Relaxed structures from a DFT study of atomic H adsorbed on Ni/Si-terminated NiSi(111) precovered with 2.6 H per nm²

They can include metastable forms and reference structures, such as a clean host or a free molecule. Learned potentials proposed many of the starting structures, and made any amorphous part.

A slab (H4Ni56Si64), relaxed in rev-vdW-DF2 with the first 68 atoms held:
124
Lattice="12.7812 0 0 -2.3901 12.0786 0 0 0 22.5" pbc="T T F"
Si 12.391 1.375 6
Si 5.402 4.395 6
Si 11.195 7.415 6
Si 4.207 10.434 6
Ni 7.761 0.351 6.214
Ni 0.773 3.371 6.214
Ni 6.566 6.391 6.214
Ni -0.422 9.41 6.214
Si 2.795 2.331 6.349
Si 8.588 5.351 6.349
Si 1.6 8.37 6.349
Si 7.393 11.39 6.349
Si 8.068 2.721 6.425
Si 1.08 5.741 6.425
Si 6.873 8.76 6.425
Si -0.115 11.78 6.425
Ni 10.09 1.681 6.56
Ni 3.102 4.701 6.56
Ni 8.895 7.721 6.56
Ni 1.907 10.74 6.56
Si 5.46 0.657 6.774
Si 11.253 3.677 6.774
Si 4.265 6.697 6.774
Si 10.058 9.716 6.774
Ni 4.741 2.824 7.511
Ni 10.534 5.844 7.511
Ni 3.546 8.863 7.511
Ni 9.339 11.883 7.511
Ni 1.213 1.257 7.78
Ni 7.007 4.277 7.78
Ni 0.018 7.296 7.78
Ni 5.811 10.316 7.78
Si 7.483 0.404 8.517
Si 0.494 3.424 8.517
Si 6.288 6.443 8.517
Si -0.701 9.463 8.517
Ni 8.646 2.4 8.731
Ni 1.658 5.42 8.731
Ni 7.451 8.439 8.731
Ni 0.463 11.459 8.731
Si 10.668 1.36 8.866
Si 3.16 1.75 8.942
Si 3.68 4.379 8.866
Si 8.953 4.77 8.942
Si 9.473 7.399 8.866
Si 1.965 7.789 8.942
Si 2.485 10.419 8.866
Si 7.758 10.809 8.942
Ni 5.182 0.71 9.077
Ni 10.975 3.73 9.077
Ni 3.987 6.749 9.077
Ni 9.78 9.769 9.077
Si 6.345 2.706 9.291
Si -0.643 5.725 9.291
Si 5.15 8.745 9.291
Si -1.838 11.765 9.291
Ni -0.167 1.853 10.028
Ni 5.627 4.873 10.028
Ni -1.362 7.892 10.028
Ni 4.432 10.912 10.028
Ni 9.087 0.286 10.297
Ni 2.099 3.305 10.297
Ni 7.892 6.325 10.297
Ni 0.903 9.345 10.297
Si 8.368 2.453 11.033
Si 1.38 5.472 11.033
Si 7.173 8.492 11.033
Si 0.185 11.512 11.033
Ni 3.722 1.444 11.263
Ni 9.515 4.464 11.263
Ni 2.527 7.484 11.263
Ni 8.32 10.503 11.263
Si 5.744 0.371 11.428
Si 11.537 3.391 11.428
Si 4.549 6.41 11.428
Si 10.342 9.43 11.428
Si 11.023 0.789 11.465
Si 4.035 3.808 11.465
Si 9.828 6.828 11.465
Si 2.84 9.848 11.465
Ni 6.056 2.742 11.583
Ni -0.933 5.762 11.583
Ni 4.861 8.781 11.583
Ni -2.128 11.801 11.583
Si 1.435 1.718 11.761
Si 7.228 4.738 11.761
Si 0.24 7.757 11.761
Si 6.033 10.777 11.761
Ni 7.685 0.881 12.577
Ni 0.697 3.901 12.577
Ni 6.49 6.921 12.577
Ni -0.498 9.94 12.577
Ni 9.927 2.345 12.835
Ni 2.939 5.364 12.835
Ni 8.732 8.384 12.835
Ni 1.744 11.403 12.835
Ni 11.485 0.429 13.677
Si 3.363 1.373 13.661
Ni 4.497 3.449 13.677
Si 9.156 4.393 13.662
Ni 10.29 6.469 13.677
Si 2.168 7.412 13.661
Ni 3.302 9.489 13.677
Si 7.961 10.432 13.662
Ni 1.023 1.581 13.925
Si 6.436 2.326 13.946
Ni 6.816 4.6 13.925
Si -0.553 5.345 13.947
Ni -0.172 7.62 13.925
Si 5.241 8.365 13.946
Ni 5.621 10.64 13.925
Si -1.748 11.385 13.947
Si 11.868 2.8 14
Si 4.88 5.82 14
Si 10.673 8.839 13.999
Si 3.685 11.859 14
Si 9.265 0.578 14.268
Si 2.277 3.598 14.269
Si 8.071 6.618 14.268
Si 1.082 9.637 14.269
H 8.998 0.878 15.719
H 2.007 3.901 15.718
H 7.803 6.92 15.717
H 0.816 9.939 15.719

A slab (H4Ni56Si64), relaxed in rev-vdW-DF2 with the first 68 atoms held:
124
Lattice="12.7812 0 0 -2.3901 12.0786 0 0 0 22.5" pbc="T T F"
Si 12.391 1.375 6
Si 5.402 4.395 6
Si 11.195 7.415 6
Si 4.207 10.434 6
Ni 7.761 0.351 6.214
Ni 0.773 3.371 6.214
Ni 6.566 6.391 6.214
Ni -0.422 9.41 6.214
Si 2.795 2.331 6.349
Si 8.588 5.351 6.349
Si 1.6 8.37 6.349
Si 7.393 11.39 6.349
Si 8.068 2.721 6.425
Si 1.08 5.741 6.425
Si 6.873 8.76 6.425
Si -0.115 11.78 6.425
Ni 10.09 1.681 6.56
Ni 3.102 4.701 6.56
Ni 8.895 7.721 6.56
Ni 1.907 10.74 6.56
Si 5.46 0.657 6.774
Si 11.253 3.677 6.774
Si 4.265 6.697 6.774
Si 10.058 9.716 6.774
Ni 4.741 2.824 7.511
Ni 10.534 5.844 7.511
Ni 3.546 8.863 7.511
Ni 9.339 11.883 7.511
Ni 1.213 1.257 7.78
Ni 7.007 4.277 7.78
Ni 0.018 7.296 7.78
Ni 5.811 10.316 7.78
Si 7.483 0.404 8.517
Si 0.494 3.424 8.517
Si 6.288 6.443 8.517
Si -0.701 9.463 8.517
Ni 8.646 2.4 8.731
Ni 1.658 5.42 8.731
Ni 7.451 8.439 8.731
Ni 0.463 11.459 8.731
Si 10.668 1.36 8.866
Si 3.16 1.75 8.942
Si 3.68 4.379 8.866
Si 8.953 4.77 8.942
Si 9.473 7.399 8.866
Si 1.965 7.789 8.942
Si 2.485 10.419 8.866
Si 7.758 10.809 8.942
Ni 5.182 0.71 9.077
Ni 10.975 3.73 9.077
Ni 3.987 6.749 9.077
Ni 9.78 9.769 9.077
Si 6.345 2.706 9.291
Si -0.643 5.725 9.291
Si 5.15 8.745 9.291
Si -1.838 11.765 9.291
Ni -0.167 1.853 10.028
Ni 5.627 4.873 10.028
Ni -1.362 7.892 10.028
Ni 4.432 10.912 10.028
Ni 9.087 0.286 10.297
Ni 2.099 3.305 10.297
Ni 7.892 6.325 10.297
Ni 0.903 9.345 10.297
Si 8.368 2.453 11.033
Si 1.38 5.472 11.033
Si 7.173 8.492 11.033
Si 0.185 11.512 11.033
Ni 9.528 4.464 11.247
Ni 8.32 10.485 11.233
Ni 3.72 1.45 11.277
Ni 2.529 7.484 11.251
Si 5.737 0.365 11.419
Si 11.547 3.389 11.428
Si 4.032 3.819 11.426
Si 4.543 6.414 11.443
Si 10.345 9.427 11.426
Si 11.017 0.776 11.486
Si 9.835 6.826 11.468
Ni 4.854 8.772 11.546
Si 2.843 9.838 11.474
Ni 6.054 2.743 11.572
Ni -0.928 5.762 11.583
Ni -2.128 11.794 11.577
Si 7.249 4.728 11.739
Si 1.425 1.718 11.768
Si 0.248 7.755 11.763
Si 6.03 10.783 11.794
Ni 7.685 0.89 12.537
Ni 0.703 3.907 12.586
Ni -0.49 9.941 12.584
Ni 6.441 6.918 12.668
Ni 2.955 5.358 12.826
Ni 8.73 8.372 12.837
Ni 1.749 11.392 12.84
Ni 9.939 2.353 12.853
Ni 4.489 3.413 13.616
Si 8.005 10.426 13.63
Ni 11.515 0.444 13.705
Si 3.347 1.357 13.668
Si 9.184 4.407 13.65
Ni 10.297 6.481 13.685
Si 2.192 7.403 13.659
Ni 3.36 9.491 13.683
Si 5.435 8.577 13.841
Ni 1.032 1.6 13.941
Si 6.396 2.292 13.939
Ni 6.841 4.542 13.886
Ni -0.159 7.633 13.923
Si -1.706 11.403 13.948
Si 11.887 2.829 14.011
Si -0.531 5.372 13.954
Si 10.679 8.847 13.989
Ni 5.667 10.791 14.002
Si 3.675 11.883 14.012
Si 4.867 5.7 14.088
Si 9.316 0.575 14.225
Si 2.3 3.62 14.274
Si 8.07 6.588 14.279
Si 1.117 9.618 14.267
H 4.652 6.294 15.457
H 2.047 3.934 15.723
H 7.825 6.86 15.738
H 0.854 9.913 15.719

A slab (H4Ni56Si64), relaxed in rev-vdW-DF2 with the first 68 atoms held:
124
Lattice="12.7812 0 0 -2.3901 12.0786 0 0 0 22.5" pbc="T T F"
Si 12.391 1.375 6
Si 5.402 4.395 6
Si 11.195 7.415 6
Si 4.207 10.434 6
Ni 7.761 0.351 6.214
Ni 0.773 3.371 6.214
Ni 6.566 6.391 6.214
Ni -0.422 9.41 6.214
Si 2.795 2.331 6.349
Si 8.588 5.351 6.349
Si 1.6 8.37 6.349
Si 7.393 11.39 6.349
Si 8.068 2.721 6.425
Si 1.08 5.741 6.425
Si 6.873 8.76 6.425
Si -0.115 11.78 6.425
Ni 10.09 1.681 6.56
Ni 3.102 4.701 6.56
Ni 8.895 7.721 6.56
Ni 1.907 10.74 6.56
Si 5.46 0.657 6.774
Si 11.253 3.677 6.774
Si 4.265 6.697 6.774
Si 10.058 9.716 6.774
Ni 4.741 2.824 7.511
Ni 10.534 5.844 7.511
Ni 3.546 8.863 7.511
Ni 9.339 11.883 7.511
Ni 1.213 1.257 7.78
Ni 7.007 4.277 7.78
Ni 0.018 7.296 7.78
Ni 5.811 10.316 7.78
Si 7.483 0.404 8.517
Si 0.494 3.424 8.517
Si 6.288 6.443 8.517
Si -0.701 9.463 8.517
Ni 8.646 2.4 8.731
Ni 1.658 5.42 8.731
Ni 7.451 8.439 8.731
Ni 0.463 11.459 8.731
Si 10.668 1.36 8.866
Si 3.16 1.75 8.942
Si 3.68 4.379 8.866
Si 8.953 4.77 8.942
Si 9.473 7.399 8.866
Si 1.965 7.789 8.942
Si 2.485 10.419 8.866
Si 7.758 10.809 8.942
Ni 5.182 0.71 9.077
Ni 10.975 3.73 9.077
Ni 3.987 6.749 9.077
Ni 9.78 9.769 9.077
Si 6.345 2.706 9.291
Si -0.643 5.725 9.291
Si 5.15 8.745 9.291
Si -1.838 11.765 9.291
Ni -0.167 1.853 10.028
Ni 5.627 4.873 10.028
Ni -1.362 7.892 10.028
Ni 4.432 10.912 10.028
Ni 9.087 0.286 10.297
Ni 2.099 3.305 10.297
Ni 7.892 6.325 10.297
Ni 0.903 9.345 10.297
Si 8.368 2.453 11.033
Si 1.38 5.472 11.033
Si 7.173 8.492 11.033
Si 0.185 11.512 11.033
Ni 9.529 4.464 11.244
Ni 2.531 7.467 11.223
Ni 3.724 1.45 11.28
Ni 8.313 10.504 11.269
Si 5.739 0.356 11.435
Si 11.555 3.4 11.424
Si 4.043 3.808 11.423
Si 4.546 6.409 11.437
Si 10.33 9.425 11.42
Si 11.02 0.793 11.456
Si 9.831 6.828 11.478
Ni 4.852 8.768 11.542
Si 2.834 9.83 11.496
Ni 6.065 2.733 11.578
Ni -0.929 5.765 11.579
Ni -2.138 11.801 11.573
Si 7.25 4.725 11.738
Si 1.429 1.72 11.765
Si 0.25 7.762 11.791
Si 6.023 10.771 11.767
Ni -0.5 9.941 12.537
Ni 7.688 0.888 12.573
Ni 0.702 3.914 12.599
Ni 6.447 6.909 12.662
Ni 9.943 2.357 12.817
Ni 2.96 5.337 12.816
Ni 8.727 8.388 12.85
Ni 1.74 11.38 12.872
Ni 4.501 3.401 13.613
Si 9.197 4.406 13.646
Si 2.217 7.357 13.633
Ni 11.484 0.446 13.668
Si 3.346 1.354 13.67
Ni 10.306 6.494 13.695
Ni 3.359 9.469 13.712
Si 7.952 10.457 13.664
Si 5.435 8.55 13.844
Ni 1.023 1.582 13.934
Ni 6.851 4.548 13.887
Ni 5.637 10.763 13.945
Si -1.767 11.382 13.929
Si 6.426 2.305 13.958
Si 11.872 2.812 13.997
Si -0.511 5.397 13.953
Ni -0.149 7.664 13.977
Si 10.68 8.864 14.006
Si 3.679 11.888 14.018
Si 4.868 5.69 14.08
Si 1.127 9.54 14.213
Si 9.278 0.656 14.283
Si 2.308 3.602 14.271
Si 8.073 6.593 14.279
H 4.652 6.273 15.454
H 9.034 1.009 15.726
H 2.054 3.913 15.721
H 7.824 6.855 15.74

A slab (H4Ni56Si64), relaxed in rev-vdW-DF2 with the first 68 atoms held:
124
Lattice="12.7812 0 0 -2.3901 12.0786 0 0 0 22.5" pbc="T T F"
Si 12.391 1.375 6
Si 5.402 4.395 6
Si 11.195 7.415 6
Si 4.207 10.434 6
Ni 7.761 0.351 6.214
Ni 0.773 3.371 6.214
Ni 6.566 6.391 6.214
Ni -0.422 9.41 6.214
Si 2.795 2.331 6.349
Si 8.588 5.351 6.349
Si 1.6 8.37 6.349
Si 7.393 11.39 6.349
Si 8.068 2.721 6.425
Si 1.08 5.741 6.425
Si 6.873 8.76 6.425
Si -0.115 11.78 6.425
Ni 10.09 1.681 6.56
Ni 3.102 4.701 6.56
Ni 8.895 7.721 6.56
Ni 1.907 10.74 6.56
Si 5.46 0.657 6.774
Si 11.253 3.677 6.774
Si 4.265 6.697 6.774
Si 10.058 9.716 6.774
Ni 4.741 2.824 7.511
Ni 10.534 5.844 7.511
Ni 3.546 8.863 7.511
Ni 9.339 11.883 7.511
Ni 1.213 1.257 7.78
Ni 7.007 4.277 7.78
Ni 0.018 7.296 7.78
Ni 5.811 10.316 7.78
Si 7.483 0.404 8.517
Si 0.494 3.424 8.517
Si 6.288 6.443 8.517
Si -0.701 9.463 8.517
Ni 8.646 2.4 8.731
Ni 1.658 5.42 8.731
Ni 7.451 8.439 8.731
Ni 0.463 11.459 8.731
Si 10.668 1.36 8.866
Si 3.16 1.75 8.942
Si 3.68 4.379 8.866
Si 8.953 4.77 8.942
Si 9.473 7.399 8.866
Si 1.965 7.789 8.942
Si 2.485 10.419 8.866
Si 7.758 10.809 8.942
Ni 5.182 0.71 9.077
Ni 10.975 3.73 9.077
Ni 3.987 6.749 9.077
Ni 9.78 9.769 9.077
Si 6.345 2.706 9.291
Si -0.643 5.725 9.291
Si 5.15 8.745 9.291
Si -1.838 11.765 9.291
Ni -0.167 1.853 10.028
Ni 5.627 4.873 10.028
Ni -1.362 7.892 10.028
Ni 4.432 10.912 10.028
Ni 9.087 0.286 10.297
Ni 2.099 3.305 10.297
Ni 7.892 6.325 10.297
Ni 0.903 9.345 10.297
Si 8.368 2.453 11.033
Si 1.38 5.472 11.033
Si 7.173 8.492 11.033
Si 0.185 11.512 11.033
Ni 9.521 4.447 11.238
Ni 2.536 7.484 11.244
Ni 3.72 1.445 11.266
Ni 8.321 10.503 11.251
Si 5.743 0.372 11.431
Si 11.546 3.386 11.426
Si 4.555 6.415 11.412
Si 10.325 9.423 11.443
Si 11.031 0.777 11.463
Si 4.037 3.806 11.466
Si 9.821 6.819 11.463
Si 2.836 9.856 11.47
Ni -2.134 11.788 11.545
Ni 6.055 2.737 11.578
Ni -0.926 5.756 11.577
Ni 4.855 8.791 11.574
Si 0.258 7.746 11.74
Si 1.431 1.714 11.766
Si 7.226 4.744 11.792
Si 6.041 10.776 11.76
Ni 6.492 6.93 12.543
Ni 7.69 0.884 12.585
Ni 0.705 3.913 12.581
Ni -0.551 9.932 12.659
Ni 9.937 2.315 12.827
Ni 2.96 5.382 12.823
Ni 1.737 11.409 12.846
Ni 8.741 8.368 12.867
Si 9.176 4.336 13.633
Si 2.188 7.423 13.646
Ni 11.539 0.421 13.675
Si 3.371 1.406 13.662
Ni 4.521 3.476 13.68
Ni 10.299 6.432 13.667
Ni 3.295 9.507 13.685
Si 7.986 10.426 13.661
Si -1.571 11.569 13.846
Ni 1.049 1.704 13.943
Si 6.469 2.36 13.945
Ni -0.147 7.575 13.889
Si 5.222 8.368 13.938
Ni 5.628 10.637 13.919
Si 11.858 2.816 14
Ni 6.841 4.638 13.987
Si -0.548 5.327 13.963
Si 4.896 5.846 14.012
Si 3.691 11.87 13.994
Si 10.669 8.742 14.1
Si 8.106 6.542 14.215
Si 9.297 0.552 14.263
Si 2.305 3.672 14.282
Si 1.072 9.621 14.279
H 10.466 9.321 15.477
H 9.038 0.848 15.715
H 2.057 4.014 15.726
H 0.824 9.892 15.738

A slab (H5Ni56Si64), relaxed in rev-vdW-DF2 with the first 68 atoms held:
125
Lattice="12.7812 0 0 -2.3901 12.0786 0 0 0 22.5" pbc="T T F"
Si 12.391 1.375 6
Si 5.402 4.395 6
Si 11.195 7.415 6
Si 4.207 10.434 6
Ni 7.761 0.351 6.214
Ni 0.773 3.371 6.214
Ni 6.566 6.391 6.214
Ni -0.422 9.41 6.214
Si 2.795 2.331 6.349
Si 8.588 5.351 6.349
Si 1.6 8.37 6.349
Si 7.393 11.39 6.349
Si 8.068 2.721 6.425
Si 1.08 5.741 6.425
Si 6.873 8.76 6.425
Si -0.115 11.78 6.425
Ni 10.09 1.681 6.56
Ni 3.102 4.701 6.56
Ni 8.895 7.721 6.56
Ni 1.907 10.74 6.56
Si 5.46 0.657 6.774
Si 11.253 3.677 6.774
Si 4.265 6.697 6.774
Si 10.058 9.716 6.774
Ni 4.741 2.824 7.511
Ni 10.534 5.844 7.511
Ni 3.546 8.863 7.511
Ni 9.339 11.883 7.511
Ni 1.213 1.257 7.78
Ni 7.007 4.277 7.78
Ni 0.018 7.296 7.78
Ni 5.811 10.316 7.78
Si 7.483 0.404 8.517
Si 0.494 3.424 8.517
Si 6.288 6.443 8.517
Si -0.701 9.463 8.517
Ni 8.646 2.4 8.731
Ni 1.658 5.42 8.731
Ni 7.451 8.439 8.731
Ni 0.463 11.459 8.731
Si 10.668 1.36 8.866
Si 3.16 1.75 8.942
Si 3.68 4.379 8.866
Si 8.953 4.77 8.942
Si 9.473 7.399 8.866
Si 1.965 7.789 8.942
Si 2.485 10.419 8.866
Si 7.758 10.809 8.942
Ni 5.182 0.71 9.077
Ni 10.975 3.73 9.077
Ni 3.987 6.749 9.077
Ni 9.78 9.769 9.077
Si 6.345 2.706 9.291
Si -0.643 5.725 9.291
Si 5.15 8.745 9.291
Si -1.838 11.765 9.291
Ni -0.167 1.853 10.028
Ni 5.627 4.873 10.028
Ni -1.362 7.892 10.028
Ni 4.432 10.912 10.028
Ni 9.087 0.286 10.297
Ni 2.099 3.305 10.297
Ni 7.892 6.325 10.297
Ni 0.903 9.345 10.297
Si 8.368 2.453 11.033
Si 1.38 5.472 11.033
Si 7.173 8.492 11.033
Si 0.185 11.512 11.033
Ni 2.539 7.484 11.245
Ni 3.719 1.445 11.268
Ni 9.516 4.471 11.279
Ni 8.32 10.504 11.251
Si 5.74 0.369 11.431
Si 11.539 3.386 11.431
Si 4.563 6.417 11.424
Si 9.83 6.835 11.429
Si 10.333 9.431 11.441
Si 11.025 0.782 11.472
Si 4.037 3.808 11.462
Si 2.842 9.85 11.474
Ni -2.136 11.791 11.546
Ni 6.055 2.737 11.581
Ni -0.926 5.758 11.578
Ni 4.863 8.785 11.582
Si 0.259 7.748 11.739
Si 1.429 1.714 11.765
Si 7.22 4.739 11.767
Si 6.039 10.776 11.762
Ni 7.69 0.879 12.58
Ni 0.702 3.91 12.577
Ni 6.497 6.927 12.59
Ni -0.547 9.93 12.662
Ni 9.928 2.33 12.839
Ni 2.954 5.376 12.82
Ni 8.746 8.376 12.828
Ni 1.734 11.405 12.848
Ni 10.29 6.423 13.617
Si 2.193 7.417 13.646
Ni 11.534 0.418 13.678
Si 3.358 1.395 13.662
Ni 4.508 3.458 13.673
Si 9.137 4.37 13.668
Ni 3.306 9.497 13.688
Si 7.979 10.415 13.659
Si -1.573 11.565 13.846
Ni 1.04 1.701 13.942
Si 6.451 2.336 13.946
Ni 6.819 4.61 13.936
Ni -0.148 7.569 13.886
Ni 5.628 10.649 13.921
Si 11.852 2.816 14.006
Si -0.565 5.323 13.957
Si 4.885 5.828 13.997
Si 5.262 8.388 13.953
Si 3.688 11.866 13.992
Si 10.655 8.716 14.093
Si 9.296 0.558 14.265
Si 2.298 3.668 14.281
Si 8.097 6.63 14.271
Si 1.079 9.611 14.279
H 10.45 9.29 15.472
H 9.034 0.85 15.718
H 2.053 4.011 15.726
H 7.84 6.934 15.722
H 0.829 9.875 15.739

A slab (H5Ni56Si64), relaxed in rev-vdW-DF2 with the first 68 atoms held:
125
Lattice="12.7812 0 0 -2.3901 12.0786 0 0 0 22.5" pbc="T T F"
Si 12.391 1.375 6
Si 5.402 4.395 6
Si 11.195 7.415 6
Si 4.207 10.434 6
Ni 7.761 0.351 6.214
Ni 0.773 3.371 6.214
Ni 6.566 6.391 6.214
Ni -0.422 9.41 6.214
Si 2.795 2.331 6.349
Si 8.588 5.351 6.349
Si 1.6 8.37 6.349
Si 7.393 11.39 6.349
Si 8.068 2.721 6.425
Si 1.08 5.741 6.425
Si 6.873 8.76 6.425
Si -0.115 11.78 6.425
Ni 10.09 1.681 6.56
Ni 3.102 4.701 6.56
Ni 8.895 7.721 6.56
Ni 1.907 10.74 6.56
Si 5.46 0.657 6.774
Si 11.253 3.677 6.774
Si 4.265 6.697 6.774
Si 10.058 9.716 6.774
Ni 4.741 2.824 7.511
Ni 10.534 5.844 7.511
Ni 3.546 8.863 7.511
Ni 9.339 11.883 7.511
Ni 1.213 1.257 7.78
Ni 7.007 4.277 7.78
Ni 0.018 7.296 7.78
Ni 5.811 10.316 7.78
Si 7.483 0.404 8.517
Si 0.494 3.424 8.517
Si 6.288 6.443 8.517
Si -0.701 9.463 8.517
Ni 8.646 2.4 8.731
Ni 1.658 5.42 8.731
Ni 7.451 8.439 8.731
Ni 0.463 11.459 8.731
Si 10.668 1.36 8.866
Si 3.16 1.75 8.942
Si 3.68 4.379 8.866
Si 8.953 4.77 8.942
Si 9.473 7.399 8.866
Si 1.965 7.789 8.942
Si 2.485 10.419 8.866
Si 7.758 10.809 8.942
Ni 5.182 0.71 9.077
Ni 10.975 3.73 9.077
Ni 3.987 6.749 9.077
Ni 9.78 9.769 9.077
Si 6.345 2.706 9.291
Si -0.643 5.725 9.291
Si 5.15 8.745 9.291
Si -1.838 11.765 9.291
Ni -0.167 1.853 10.028
Ni 5.627 4.873 10.028
Ni -1.362 7.892 10.028
Ni 4.432 10.912 10.028
Ni 9.087 0.286 10.297
Ni 2.099 3.305 10.297
Ni 7.892 6.325 10.297
Ni 0.903 9.345 10.297
Si 8.368 2.453 11.033
Si 1.38 5.472 11.033
Si 7.173 8.492 11.033
Si 0.185 11.512 11.033
Ni 8.325 10.505 11.237
Ni 3.724 1.444 11.267
Ni 9.516 4.463 11.264
Ni 2.529 7.487 11.27
Si 5.751 0.378 11.431
Si 11.541 3.395 11.428
Si 4.547 6.41 11.426
Si 10.341 9.431 11.425
Si 2.843 9.85 11.442
Si 11.023 0.794 11.466
Si 4.033 3.812 11.464
Si 9.824 6.833 11.469
Ni 6.055 2.746 11.583
Ni -0.935 5.766 11.583
Ni 4.879 8.796 11.619
Ni -2.132 11.805 11.586
Si 1.435 1.72 11.764
Si 7.227 4.739 11.76
Si 0.236 7.761 11.761
Si 6.045 10.777 11.759
Ni 7.704 0.866 12.576
Ni 0.7 3.907 12.579
Ni 6.485 6.918 12.575
Ni -0.5 9.944 12.568
Ni 9.932 2.35 12.836
Ni 2.941 5.367 12.837
Ni 8.726 8.4 12.835
Ni 1.752 11.4 12.829
Si 8.059 10.487 13.617
Ni 11.505 0.47 13.688
Si 3.357 1.365 13.664
Ni 4.501 3.433 13.674
Si 9.157 4.4 13.664
Ni 10.282 6.48 13.679
Si 2.128 7.398 13.662
Ni 3.259 9.484 13.651
Ni 1.027 1.596 13.929
Si 6.444 2.308 13.942
Ni 6.823 4.586 13.921
Si -0.561 5.354 13.948
Ni -0.193 7.629 13.924
Ni 5.633 10.592 13.94
Si 11.873 2.824 14.007
Si 4.886 5.783 14.016
Si 5.096 8.256 13.963
Si 10.668 8.864 14.006
Si -1.729 11.401 13.95
Si 3.696 11.845 14.002
Si 9.275 0.577 14.269
Si 2.284 3.604 14.271
Si 8.061 6.628 14.26
Si 1.058 9.646 14.268
H 6.102 9.266 14.828
H 9.019 0.859 15.724
H 2.017 3.913 15.719
H 7.795 6.928 15.711
H 0.793 9.961 15.714

A slab (H5Ni56Si64), relaxed in rev-vdW-DF2 with the first 68 atoms held:
125
Lattice="12.7812 0 0 -2.3901 12.0786 0 0 0 22.5" pbc="T T F"
Si 12.391 1.375 6
Si 5.402 4.395 6
Si 11.195 7.415 6
Si 4.207 10.434 6
Ni 7.761 0.351 6.214
Ni 0.773 3.371 6.214
Ni 6.566 6.391 6.214
Ni -0.422 9.41 6.214
Si 2.795 2.331 6.349
Si 8.588 5.351 6.349
Si 1.6 8.37 6.349
Si 7.393 11.39 6.349
Si 8.068 2.721 6.425
Si 1.08 5.741 6.425
Si 6.873 8.76 6.425
Si -0.115 11.78 6.425
Ni 10.09 1.681 6.56
Ni 3.102 4.701 6.56
Ni 8.895 7.721 6.56
Ni 1.907 10.74 6.56
Si 5.46 0.657 6.774
Si 11.253 3.677 6.774
Si 4.265 6.697 6.774
Si 10.058 9.716 6.774
Ni 4.741 2.824 7.511
Ni 10.534 5.844 7.511
Ni 3.546 8.863 7.511
Ni 9.339 11.883 7.511
Ni 1.213 1.257 7.78
Ni 7.007 4.277 7.78
Ni 0.018 7.296 7.78
Ni 5.811 10.316 7.78
Si 7.483 0.404 8.517
Si 0.494 3.424 8.517
Si 6.288 6.443 8.517
Si -0.701 9.463 8.517
Ni 8.646 2.4 8.731
Ni 1.658 5.42 8.731
Ni 7.451 8.439 8.731
Ni 0.463 11.459 8.731
Si 10.668 1.36 8.866
Si 3.16 1.75 8.942
Si 3.68 4.379 8.866
Si 8.953 4.77 8.942
Si 9.473 7.399 8.866
Si 1.965 7.789 8.942
Si 2.485 10.419 8.866
Si 7.758 10.809 8.942
Ni 5.182 0.71 9.077
Ni 10.975 3.73 9.077
Ni 3.987 6.749 9.077
Ni 9.78 9.769 9.077
Si 6.345 2.706 9.291
Si -0.643 5.725 9.291
Si 5.15 8.745 9.291
Si -1.838 11.765 9.291
Ni -0.167 1.853 10.028
Ni 5.627 4.873 10.028
Ni -1.362 7.892 10.028
Ni 4.432 10.912 10.028
Ni 9.087 0.286 10.297
Ni 2.099 3.305 10.297
Ni 7.892 6.325 10.297
Ni 0.903 9.345 10.297
Si 8.368 2.453 11.033
Si 1.38 5.472 11.033
Si 7.173 8.492 11.033
Si 0.185 11.512 11.033
Ni 9.52 4.466 11.238
Ni 3.723 1.449 11.27
Ni 2.529 7.484 11.267
Ni 8.321 10.503 11.265
Si 5.742 0.371 11.426
Si 11.536 3.392 11.424
Si 4.038 3.81 11.443
Si 4.556 6.417 11.431
Si 10.346 9.435 11.428
Si 11.019 0.794 11.469
Si 9.828 6.833 11.466
Si 2.838 9.852 11.464
Ni 6.074 2.757 11.619
Ni -0.937 5.765 11.586
Ni 4.86 8.785 11.582
Ni -2.13 11.806 11.583
Si 1.431 1.723 11.761
Si 7.24 4.739 11.758
Si 0.24 7.759 11.764
Si 6.032 10.778 11.76
Ni 7.68 0.879 12.575
Ni 0.694 3.906 12.568
Ni 6.509 6.906 12.577
Ni -0.495 9.947 12.58
Ni 9.921 2.361 12.833
Ni 2.947 5.361 12.828
Ni 8.737 8.39 12.836
Ni 1.746 11.407 12.837
Si 9.257 4.447 13.619
Ni 11.477 0.442 13.679
Si 3.321 1.36 13.661
Ni 4.454 3.445 13.651
Ni 10.31 6.511 13.688
Si 2.163 7.405 13.664
Ni 3.306 9.473 13.674
Si 7.962 10.441 13.665
Ni 1.001 1.59 13.924
Ni 6.827 4.555 13.939
Si -0.535 5.363 13.95
Ni -0.168 7.636 13.929
Si 5.25 8.349 13.942
Ni 5.628 10.626 13.921
Si -1.756 11.395 13.947
Si 6.294 2.219 13.964
Si 11.862 2.825 14.007
Si 4.889 5.807 14.003
Si 10.679 8.865 14.008
Si 3.692 11.824 14.015
Si 9.255 0.592 14.26
Si 2.253 3.608 14.268
Si 8.081 6.617 14.269
Si 1.089 9.645 14.27
H 7.303 3.232 14.826
H 8.989 0.894 15.71
H 1.987 3.925 15.714
H 7.826 6.895 15.725
H 0.823 9.953 15.719
